Relaxed structures: Pnma YF3(101) on P21/c La2SiO5(100)

1 cell of YF3(101) on 1 of La2SiO5(100), with [010] along [001]; the film is strained by +2.6% and −2.7% in the plane and +0.4% along its normal. The learned potential PET-MAD placed the film on the substrate, for up to three pairs of terminations. DFT then relaxed up to 6 Å on each side of the interface, with the rest of the substrate held and the rest of the film rigid, and the same atoms of each slab alone.

The strained slab of Pnma YF3(101) alone (72 F and 24 Y atoms), relaxed in r2SCAN+rVV10:
96
Lattice="7.0117 0 0 0 7.5015 0 0 0 35.84" pbc="T T F"
F 4.477 7.303 6.996
F 4.477 3.638 7.472
F 2.361 1.962 7.74
F 6.593 1.963 7.739
Y 4.478 5.598 8.324
Y 4.477 1.606 8.416
F 2.235 4.979 8.506
F 6.72 4.978 8.505
Y 0.971 3.032 9.03
F 3.076 7.265 9.102
F 5.88 7.264 9.101
Y 0.972 6.53 9.684
F 3.192 2.891 9.913
F 5.764 2.891 9.914
F 0.972 1.196 10.285
F 4.478 5.226 10.498
F 0.972 4.538 10.844
F 4.478 0.976 11.157
F 2.255 6.827 11.516
F 6.7 6.827 11.517
Y 4.477 3.094 11.786
F 2.265 2.517 12.328
F 6.69 2.517 12.329
Y 4.477 6.6 12.305
F 3.167 4.776 12.681
F 5.787 4.776 12.681
Y 0.972 0.723 12.774
Y 0.972 4.184 13.211
F 3.174 0.458 13.554
F 5.78 0.46 13.555
F 0.973 6.317 13.944
F 4.476 2.764 14.098
F 0.974 2.155 14.547
F 4.475 6.104 14.703
F 2.274 4.457 15.092
F 6.679 4.461 15.091
Y 4.478 0.736 15.432
F 2.277 0.138 15.944
F 6.678 0.138 15.945
Y 4.477 4.21 15.877
F 3.172 2.404 16.301
F 5.783 2.404 16.3
Y 0.972 5.833 16.367
Y 0.972 1.806 16.812
F 3.174 5.582 17.155
F 5.78 5.584 17.155
F 0.973 3.939 17.545
F 4.476 0.386 17.698
F 0.974 7.279 18.147
F 4.475 3.726 18.304
F 2.274 2.079 18.693
F 6.679 2.083 18.692
Y 4.478 5.859 19.032
Y 4.477 1.831 19.478
F 2.277 5.262 19.544
F 6.678 5.262 19.546
F 3.172 0.026 19.901
F 5.783 0.026 19.901
Y 0.972 3.455 19.968
Y 0.972 6.93 20.412
F 3.174 3.204 20.755
F 5.78 3.206 20.756
F 0.973 1.561 21.145
F 4.476 5.51 21.299
F 0.974 4.9 21.747
F 4.475 1.348 21.904
F 2.274 7.203 22.293
F 6.679 7.206 22.292
Y 4.478 3.481 22.633
F 2.277 2.884 23.145
F 6.678 2.884 23.146
Y 4.477 6.955 23.078
Y 0.971 1.068 23.543
F 3.185 5.147 23.522
F 5.772 5.147 23.52
Y 0.972 4.576 24.063
F 3.192 0.845 24.337
F 5.763 0.846 24.336
F 0.972 6.695 24.686
F 4.477 3.129 25.006
F 0.975 2.458 25.343
F 4.48 6.476 25.562
F 2.257 4.786 25.945
F 6.7 4.789 25.944
Y 4.478 1.139 26.174
F 2.368 0.403 26.754
F 6.586 0.402 26.757
Y 4.478 4.639 26.819
F 3.216 2.684 27.355
F 5.741 2.686 27.352
Y 0.972 2.08 27.523
Y 0.972 6.067 27.453
F 3.098 5.707 28.126
F 5.859 5.708 28.125
F 0.975 4.03 28.409
F 0.971 0.388 28.883
